Relaxed crystal structures

Si2O3S (Ima2), relaxed in r2SCAN+rVV10:
{"group": "Ima2", "cell": {"a": 11.753, "b": 7.229, "c": 4.921}, "sites": [["Si", "8c", 0.1104, 0.1242, 0], ["O", "4a", 0, 0, 0.9355], ["O", "8c", 0.1083, 0.191, 0.3136], ["S", "4b", 0.25, 0.9504, 0.9129]]}

B4O5S (P1), relaxed in r2SCAN+rVV10:
{"group": "P1", "cell": {"a": 7.295, "b": 6.556, "c": 4.637, "alpha": 126.18, "beta": 134.24, "gamma": 56.98}, "sites": [["B", "1a", 0.161, 0.7955, 0], ["B", "1a", 0.7682, -0.0519, 0.0352], ["B", "1a", 0.3386, 0.0352, 0.0112], ["B", "1a", 0.4102, 0.3356, -0.0373], ["S", "1a", 0.6297, 0.779, 0.026], ["O", "1a", 0.3213, 0.563, -0.0882], ["O", "1a", 0.1738, 0.0103, 0.0321], ["O", "1a", 0.0031, 0.8148, 0.0791], ["O", "1a", 0.643, 0.1844, -0.0094], ["O", "1a", 0.2765, 0.2626, 0.9821]]}

B4O5S (P1), relaxed in r2SCAN+D4:
{"group": "P1", "cell": {"a": 7.297, "b": 6.565, "c": 4.673, "alpha": 125.88, "beta": 133.97, "gamma": 57.04}, "sites": [["B", "1a", 0.161, 0.7955, 0], ["B", "1a", 0.7669, -0.0518, 0.0324], ["B", "1a", 0.3385, 0.0348, 0.0101], ["B", "1a", 0.4103, 0.3358, -0.0363], ["S", "1a", 0.6293, 0.7802, 0.026], ["O", "1a", 0.323, 0.5639, -0.0821], ["O", "1a", 0.1735, 0.0088, 0.0289], ["O", "1a", 0.0009, 0.8149, 0.0743], ["O", "1a", 0.6418, 0.184, -0.0118], ["O", "1a", 0.2764, 0.262, 0.9815]]}

LiTlSO4 (P63), relaxed in r2SCAN+rVV10:
{"group": "P6_3", "cell": {"a": 5.196, "c": 8.785}, "sites": [["Tl", "2a", 0, 0, 0], ["Li", "2b", "1/3", "2/3", 0.8181], ["S", "2b", "1/3", "2/3", 0.2055], ["O", "2b", "1/3", "2/3", 0.0366], ["O", "6c", 0.3577, 0.4103, 0.2603]]}

B4O5S (P1), relaxed in r2SCAN+rVV10:
{"group": "P1", "cell": {"a": 7.2, "b": 7.025, "c": 4.29, "alpha": 49.68, "beta": 80.41, "gamma": 54.48}, "sites": [["B", "1a", 0.188, 0.014, 0.094], ["B", "1a", 0.7976, 0.1542, 1.0529], ["B", "1a", 0.0988, 0.7576, 1.0355], ["B", "1a", 0.3865, 0.3113, 0.0715], ["S", "1a", 0.4446, 0.0028, 0.1164], ["O", "1a", 0.8652, 0.9524, 0.9994], ["O", "1a", 0.2612, 0.7828, 0.0961], ["O", "1a", 0.9584, 0.1941, 0.0886], ["O", "1a", 0.5747, 0.3136, 1.0768], ["O", "1a", 0.1619, 0.5429, 1.0126]]}

B4O5S (P21/m), relaxed in r2SCAN+rVV10:
{"group": "P2_1/m", "cell": {"a": 6.598, "b": 6.001, "c": 6.703, "beta": 113.43}, "sites": [["B", "2e", 0.0007, 0.25, 0.2724], ["B", "2e", 0.0755, 0.25, 0.9442], ["B", "2e", 0.3999, 0.25, 0.3602], ["B", "2e", 0.8095, 0.25, 0.534], ["O", "2e", 0.2186, 0.25, 0.4139], ["O", "2e", 0.6014, 0.25, 0.5332], ["O", "2e", 0.8338, 0.25, 0.3419], ["O", "2e", 0.9373, 0.25, 0.0509], ["O", "2e", 0.9941, 0.25, 0.7227], ["S", "2e", 0.3742, 0.25, 0.0796]]}

B4O5S (P-1), relaxed in r2SCAN+rVV10:
{"group": "P-1", "cell": {"a": 6.537, "b": 6.623, "c": 6.586, "alpha": 73.53, "beta": 97.33, "gamma": 112.79}, "sites": [["B", "2i", 0.864, -0.0233, 0.2746], ["B", "2i", 0.9354, 0.6565, 0.2313], ["B", "2i", 0.2659, 0.0775, 0.2448], ["B", "2i", 0.675, 0.2466, 0.2548], ["O", "2i", 0.0824, 0.1209, 0.268], ["O", "2i", 0.466, 0.2504, 0.2393], ["O", "2i", 0.6992, 0.0416, 0.3058], ["O", "2i", 0.799, 0.7598, 0.2547], ["O", "2i", 0.8598, 0.4389, 0.2211], ["S", "2i", 0.2382, 0.799, 0.2184]]}
